Relaxed structures from a DFT study of these cases:
- solid Sc(C5Me5)2(CH2SiMe3) (CH2SiMe3 has SMILES C[Si](C)(C)[CH2-]); molecular crystal, 4 formula units per primitive cell
- gaseous Sc(C5Me5)2(CH2SiMe3) (CH2SiMe3 has SMILES C[Si](C)(C)[CH2-]); 4 formula units per primitive cell

They can include metastable forms, forms that only their symmetry keeps from distorting, and reference structures, such as a clean host or a free molecule. Many lattices were held, and may come from another functional.

The crystal (ScSiC24H41), relaxed in rev-vdW-DF2 with the lattice free:
{"group": "P2_1/c", "cell": {"a": 14.65, "b": 11.152, "c": 14.95, "beta": 106.68}, "sites": [["C", "4e", 0.02, 0.0258, 0.8831], ["C", "4e", 0.0464, 0.7459, 0.8752], ["C", "4e", 0.0688, 0.638, 0.1523], ["C", "4e", 0.1081, 0.5426, 0.4335], ["C", "4e", 0.1233, 0.6679, 0.4235], ["C", "4e", 0.1729, 0.629, 0.2036], ["C", "4e", 0.1886, 0.0039, 0.0034], ["C", "4e", 0.1915, 0.1964, 0.3386], ["C", "4e", 0.1943, 0.1251, 0.0478], ["C", "4e", 0.1957, 0.0826, 0.6419], ["C", "4e", 0.2056, 0.6494, 0.759], ["C", "4e", 0.2156, 0.6973, 0.4832], ["C", "4e", 0.2313, 0.5285, 0.1972], ["C", "4e", 0.2337, 0.7223, 0.2526], ["C", "4e", 0.2555, 0.5912, 0.5325], ["C", "4e", 0.262, 0.6818, 0.0016], ["C", "4e", 0.3279, 0.5591, 0.242], ["C", "4e", 0.3293, 0.6775, 0.279], ["C", "4e", 0.3472, 0.1045, 0.9169], ["C", "4e", 0.3509, 0.5858, 0.6042], ["C", "4e", 0.3719, 0.1322, 0.4922], ["C", "4e", 0.3828, 0.1749, 0.2991], ["C", "4e", 0.4143, 0.0099, 0.7385], ["C", "4e", 0.4176, 0.742, 0.3343], ["H", "4e", 0.0114, 0.2485, 0.5909], ["H", "4e", 0.0133, 0.7333, 0.3009], ["H", "4e", 0.0211, 0.5569, 0.5698], ["H", "4e", 0.0262, 0.564, 0.169], ["H", "4e", 0.0282, 0.03, 0.1711], ["H", "4e", 0.0369, 0.1066, 0.8481], ["H", "4e", 0.038, 0.7225, 0.1676], ["H", "4e", 0.0577, 0.6352, 0.0759], ["H", "4e", 0.0727, 0.653, 0.8802], ["H", "4e", 0.1246, 0.1089, 0.6463], ["H", "4e", 0.135, 0.6401, 0.7699], ["H", "4e", 0.1394, 0.186, 0.0061], ["H", "4e", 0.1532, 0.2058, 0.3918], ["H", "4e", 0.1563, 0.2448, 0.7793], ["H", "4e", 0.1819, 0.103, 0.313], ["H", "4e", 0.1824, 0.1177, 0.1175], ["H", "4e", 0.1889, 0.0685, 0.5669], ["H", "4e", 0.2026, 0.6025, 0.693], ["H", "4e", 0.219, 0.612, 0.9566], ["H", "4e", 0.2439, 0.1591, 0.6653], ["H", "4e", 0.2571, 0.601, 0.8156], ["H", "4e", 0.2641, 0.1685, 0.0581], ["H", "4e", 0.272, 0.6547, 0.0748], ["H", "4e", 0.3333, 0.6806, 0.9904], ["H", "4e", 0.3472, 0.0389, 0.4765], ["H", "4e", 0.3512, 0.161, 0.5541], ["H", "4e", 0.3535, 0.2107, 0.2279], ["H", "4e", 0.3553, 0.6519, 0.6602], ["H", "4e", 0.3644, 0.0035, 0.1366], ["H", "4e", 0.3654, 0.0987, 0.9939], ["H", "4e", 0.3749, 0.0763, 0.2943], ["H", "4e", 0.4007, 0.6703, 0.8594], ["H", "4e", 0.4035, 0.1072, 0.739], ["H", "4e", 0.4103, 0.6062, 0.5747], ["H", "4e", 0.4134, 0.0813, 0.8991], ["H", "4e", 0.4334, 0.5119, 0.1739], ["H", "4e", 0.4505, 0.1311, 0.5117], ["H", "4e", 0.4583, 0.6902, 0.396], ["H", "4e", 0.4599, 0.1946, 0.322], ["H", "4e", 0.4673, 0.7413, 0.7924], ["H", "4e", 0.4763, 0.5126, 0.2976], ["Sc", "4e", 0.2452, 0.5529, 0.3668], ["Si", "4e", 0.3231, 0.2335, 0.3874]]}

A free molecule (24 C, 41 H, 1 Sc and 1 Si atoms), relaxed in rev-vdW-DF2:
67
pbc="F F F"
H -3.477 -1.033 -0.654
H -2.454 -2.195 -1.521
H -3.56 -1.142 -2.421
H -2.78 2.664 0.064
H -3.679 1.137 -0.052
H -3.794 2.342 -1.351
H -0.418 -2.439 -2.555
H 1.028 -1.565 -3.102
H -0.422 -1.6 -4.117
H -1.519 3.893 -2.453
H 0.245 3.782 -2.31
H -0.767 3.884 -0.853
H 1.969 0.593 -3.407
H 1.574 2.323 -3.295
H 0.792 1.307 -4.516
H 1.485 3.609 2.688
H -0.135 2.91 2.533
H 0.544 3.891 1.213
H 1.792 3.817 -0.698
H 2.827 2.769 -1.692
H 3.45 3.471 -0.191
H 0.823 -0.737 3.557
H 1.865 0.598 4.091
H 0.162 0.902 3.704
H 4.475 -0.258 -0.685
H 3.631 0.71 -1.907
H 3.114 -0.956 -1.574
H 2.663 -2.271 0.484
H 1.883 -2.18 2.077
H 3.575 -1.681 1.881
H -3.803 -2.643 2.458
H -3.254 -4.229 1.861
H -3.738 -2.963 0.71
H -1.049 -3.551 -0.622
H -0.449 -4.596 0.677
H 0.505 -3.189 0.164
H 0.372 -2.896 3.4
H -0.936 -4.085 3.512
H -1.176 -2.439 4.146
H -1.199 -0.202 2.351
H -2.362 -0.355 1.037
C -2.87 -1.178 -1.558
C -3.1 1.87 -0.631
C -0.073 -1.531 -3.071
C -0.699 3.445 -1.863
C 1.151 1.325 -3.471
C 0.789 3.134 1.974
C 2.553 3.026 -0.661
C 1.048 0.325 3.398
C 3.48 -0.026 -1.106
C 2.579 -1.666 1.4
C -3.222 -3.144 1.666
C -0.522 -3.547 0.345
C -0.719 -3.019 3.327
C -1.81 -0.133 -1.703
C -1.939 1.237 -1.338
C -0.577 -0.28 -2.411
C -0.815 1.949 -1.859
C 0.019 1.012 -2.539
C 1.388 1.899 1.363
C 2.109 1.834 0.132
C 1.453 0.616 1.987
C 2.559 0.492 -0.039
C 2.155 -0.257 1.11
C -1.349 -0.662 1.357
Si -1.437 -2.508 1.648
Sc 0.049 0.389 -0.089

A free molecule (24 C, 41 H, 1 Sc and 1 Si atoms), relaxed in rev-vdW-DF2:
67
pbc="F F F"
H 0.471 0.067 -3.952
H 2.147 0.612 -3.726
H 0.923 1.731 -4.345
H -2.693 1.287 -1.91
H -1.736 0.468 -3.163
H -2.028 2.211 -3.269
H 3.555 1.426 -2.248
H 3.696 1.571 -0.482
H 3.487 3.02 -1.474
H -2.547 2.565 0.009
H -1.708 4.101 -0.267
H -1.408 3.185 1.22
H 2.376 2.683 1.374
H 0.773 3.336 1.767
H 1.851 4.22 0.668
H 3.987 -2.155 1.39
H 3.151 -0.762 2.096
H 4.038 -0.588 0.564
H 3.844 -0.705 -1.714
H 2.788 -1.264 -3.03
H 3.71 -2.432 -2.072
H -0.275 -2.556 2.696
H 1.195 -3.545 2.567
H 1.308 -1.848 3.069
H 0.794 -2.093 -3.505
H -0.862 -2.004 -2.87
H 0.021 -3.536 -2.825
H -1.161 -4.219 -0.074
H -1.974 -2.825 -0.801
H -1.779 -2.919 0.962
H -2.485 -2.369 2.887
H -3.783 -1.456 3.675
H -2.115 -1.336 4.285
H -3.201 2.485 2.609
H -2.709 1.725 4.139
H -4.294 1.341 3.422
H -4.537 -0.53 1.008
H -3.11 -0.938 0.032
H -3.672 0.746 0.134
H -0.076 -0.166 2.636
H -0.461 1.467 2.098
C 1.096 0.911 -3.624
C -1.813 1.389 -2.562
C 3.174 1.966 -1.371
C -1.586 3.081 0.141
C 1.503 3.21 0.956
C 3.386 -1.261 1.141
C 3.135 -1.49 -2.013
C 0.779 -2.536 2.391
C 0.136 -2.444 -2.7
C -1.284 -3.123 0.004
C -2.724 -1.409 3.369
C -3.236 1.548 3.187
C -3.533 -0.181 0.712
C 0.767 1.376 -2.238
C -0.558 1.656 -1.782
C 1.68 1.873 -1.261
C -0.462 2.38 -0.554
C 0.918 2.487 -0.22
C 2.145 -1.629 0.379
C 2.005 -1.649 -1.042
C 0.948 -2.154 0.954
C 0.693 -2.12 -1.344
C 0.044 -2.435 -0.109
C -0.644 0.4 1.875
Si -2.452 0.099 2.251
Sc 0.382 0.051 -0.119
